Relaxed structures from a DFT study of C on Si's site next to Ga on Si's site in Si (Fd-3m)

They can include metastable forms, forms that only their symmetry keeps from distorting, and reference structures, such as a clean host or a free molecule. Many lattices were held, and may come from another functional. Learned potentials proposed many of the starting structures, and made any amorphous part.

A supercell with the defect (1 C, 1 Ga and 214 Si atoms, charge -1), relaxed in r2SCAN:
216
Lattice="16.3327 0 0 0 0 16.3327 0 -16.3327 0" pbc="T T T"
Si 0.68 -15.655 0.68
Si 6.124 -15.655 0.686
Si 11.57 -15.654 0.68
Si 3.399 -12.933 0.683
Si 8.847 -12.931 0.681
Si 14.293 -12.931 0.68
Si 0.681 -10.205 0.684
Si 6.124 -10.208 0.68
Si 11.57 -10.208 0.681
Si 3.4 -7.483 0.677
Si 8.847 -7.485 0.68
Si 14.294 -7.485 0.685
Si 0.681 -4.761 0.679
Si 6.122 -4.761 0.677
Si 11.572 -4.76 0.682
Si 3.399 -2.042 0.679
Si 8.844 -2.042 0.684
Si 14.294 -2.041 0.679
Si 4.758 -14.295 2.048
Si 10.207 -14.292 2.041
Si 15.653 -14.294 2.044
Si 7.485 -11.57 2.043
Si 12.932 -11.567 2.042
Si 4.761 -8.848 2.041
Si 10.209 -8.845 2.042
Si 2.041 -6.122 2.042
Si 7.487 -6.122 2.04
Si 12.935 -6.119 2.047
Si 4.762 -3.402 2.042
Si 15.655 -3.4 2.044
Si 2.039 -0.682 2.045
Si 12.934 -0.681 2.044
Si 2.037 -11.583 2.056
Si 15.656 -8.834 2.054
Si 10.223 -3.398 2.055
Si 7.474 -0.685 2.054
Si 3.394 -15.658 3.417
Si 8.842 -15.655 3.403
Si 14.291 -15.653 3.406
Si 0.681 -12.961 3.434
Si 6.122 -12.932 3.406
Si 11.569 -12.93 3.403
Si 3.4 -10.212 3.406
Si 8.847 -10.208 3.404
Si 14.294 -10.203 3.403
Si 0.68 -7.463 3.426
Si 6.125 -7.487 3.402
Si 11.571 -7.483 3.405
Si 3.403 -4.765 3.402
Si 8.85 -4.761 3.405
Si 14.297 -4.756 3.416
Si 0.681 -2.042 3.412
Si 6.101 -2.042 3.426
Si 11.599 -2.043 3.433
Si 2.028 -14.346 4.82
Si 7.48 -14.295 4.769
Si 12.929 -14.289 4.764
Si 4.756 -11.578 4.772
Si 10.208 -11.568 4.766
Si 15.652 -11.566 4.762
Si 2.041 -8.846 4.766
Si 7.487 -8.848 4.766
Si 12.935 -8.84 4.769
Si 4.765 -6.126 4.762
Si 10.217 -6.117 4.771
Si 15.66 -6.086 4.801
Si 2.047 -3.407 4.768
Si 7.485 -3.402 4.766
Si 12.986 -3.389 4.82
Si 4.726 -0.689 4.802
Si 10.205 -0.681 4.761
Si 15.65 -0.679 4.773
Si 6.11 -15.658 6.133
Si 11.562 -15.657 6.117
Si 3.392 -12.947 6.135
Si 8.845 -12.933 6.128
Si 14.295 -12.925 6.119
Si 0.68 -10.21 6.128
Si 6.122 -10.212 6.128
Si 11.571 -10.206 6.128
Si 3.403 -7.487 6.124
Si 8.85 -7.483 6.128
Si 14.297 -7.472 6.133
Si 6.125 -4.765 6.124
Si 11.585 -4.754 6.134
Si 8.848 -2.042 6.128
Si 0.668 -15.733 6.213
Si 0.685 -4.708 6.181
Si 3.346 -2.046 6.182
Si 14.371 -2.031 6.212
Si 4.707 -14.346 7.5
Si 10.211 -14.293 7.486
Si 15.63 -14.297 7.481
Si 2.033 -11.578 7.494
Si 7.472 -11.583 7.49
Si 12.932 -11.572 7.486
Si 4.761 -8.846 7.486
Si 10.223 -8.832 7.49
Si 15.655 -8.843 7.488
Si 2.047 -6.12 7.48
Si 7.485 -6.122 7.486
Si 12.985 -6.068 7.498
Si 4.759 -3.407 7.48
Si 10.217 -3.395 7.493
Si 7.483 -0.682 7.488
Si 12.934 -0.658 7.479
Si 15.883 -3.217 7.67
Si 1.856 -0.911 7.672
Si 8.848 -15.655 8.848
Si 14.34 -15.703 8.834
Si 6.094 -12.96 8.847
Si 3.399 -10.21 8.847
Si 8.843 -10.205 8.847
Si 14.293 -10.209 8.848
Si 0.68 -7.476 8.847
Si 6.101 -7.463 8.847
Si 11.599 -7.455 8.846
Si 8.848 -4.761 8.847
Si 3.346 -4.708 8.843
C 0.759 -2.122 8.769
Si 6.115 -2.042 8.847
Si 11.589 -2.038 8.85
Si 3.314 -15.733 8.859
Si 0.677 -12.952 8.851
Si 11.586 -12.948 8.853
Si 14.37 -4.677 8.856
Si 1.857 -3.217 9.977
Ga 15.85 -0.875 10.011
Si 2.046 -14.296 10.23
Si 7.483 -14.294 10.207
Si 12.968 -14.328 10.19
Si 4.766 -11.566 10.208
Si 10.213 -11.573 10.204
Si 15.654 -11.576 10.206
Si 2.039 -8.843 10.205
Si 7.474 -8.834 10.204
Si 12.934 -8.843 10.207
Si 4.726 -6.086 10.2
Si 10.206 -6.126 10.208
Si 15.651 -6.113 10.209
Si 7.483 -3.399 10.205
Si 12.936 -3.406 10.228
Si 4.754 -0.678 10.21
Si 10.216 -0.682 10.206
Si 0.694 -15.703 11.521
Si 0.671 -4.677 11.49
Si 14.34 -2.053 11.52
Si 3.315 -2.031 11.489
Si 6.121 -15.653 11.569
Si 11.586 -15.657 11.564
Si 3.409 -12.925 11.565
Si 8.847 -12.931 11.567
Si 14.296 -12.948 11.564
Si 0.68 -10.209 11.567
Si 6.124 -10.203 11.566
Si 11.57 -10.209 11.567
Si 3.394 -7.472 11.563
Si 8.842 -7.485 11.566
Si 14.292 -7.482 11.568
Si 6.111 -4.756 11.563
Si 11.564 -4.769 11.564
Si 8.848 -2.041 11.566
Si 4.764 -14.289 12.931
Si 10.214 -14.296 12.924
Si 15.671 -14.328 12.892
Si 2.041 -11.572 12.928
Si 7.486 -11.567 12.928
Si 12.937 -11.575 12.923
Si 4.758 -8.84 12.925
Si 10.207 -8.846 12.928
Si 15.653 -8.843 12.926
Si 2.03 -6.068 12.875
Si 7.48 -6.119 12.925
Si 12.93 -6.123 12.931
Si 4.708 -3.389 12.875
Si 10.212 -3.401 12.927
Si 15.632 -3.406 12.924
Si 2.048 -0.658 12.926
Si 7.483 -0.681 12.927
Si 12.968 -0.697 12.892
Si 3.41 -15.657 14.298
Si 8.847 -15.654 14.29
Si 14.296 -15.657 14.274
Si 0.674 -12.948 14.274
Si 6.124 -12.93 14.292
Si 11.571 -12.932 14.29
Si 3.399 -10.206 14.289
Si 8.847 -10.208 14.291
Si 14.293 -10.208 14.29
Si 0.682 -7.455 14.261
Si 6.122 -7.483 14.289
Si 11.569 -7.485 14.291
Si 3.393 -4.754 14.275
Si 8.845 -4.76 14.288
Si 14.296 -4.769 14.296
Si 0.678 -2.038 14.271
Si 6.094 -2.043 14.261
Si 11.587 -2.035 14.273
Si 2.041 -14.293 15.649
Si 12.936 -14.296 15.646
Si 15.656 -11.573 15.647
Si 2.037 -8.832 15.637
Si 4.756 -6.117 15.643
Si 2.034 -3.394 15.643
Si 7.472 -3.398 15.637
Si 12.933 -3.401 15.648
Si 10.213 -0.684 15.647
Si 15.654 -0.681 15.644
Si 7.486 -14.292 15.653
Si 4.761 -11.568 15.652
Si 10.209 -11.569 15.651
Si 7.485 -8.845 15.651
Si 12.932 -8.846 15.653
Si 10.208 -6.121 15.652
Si 15.652 -6.126 15.654
Si 4.767 -0.68 15.655
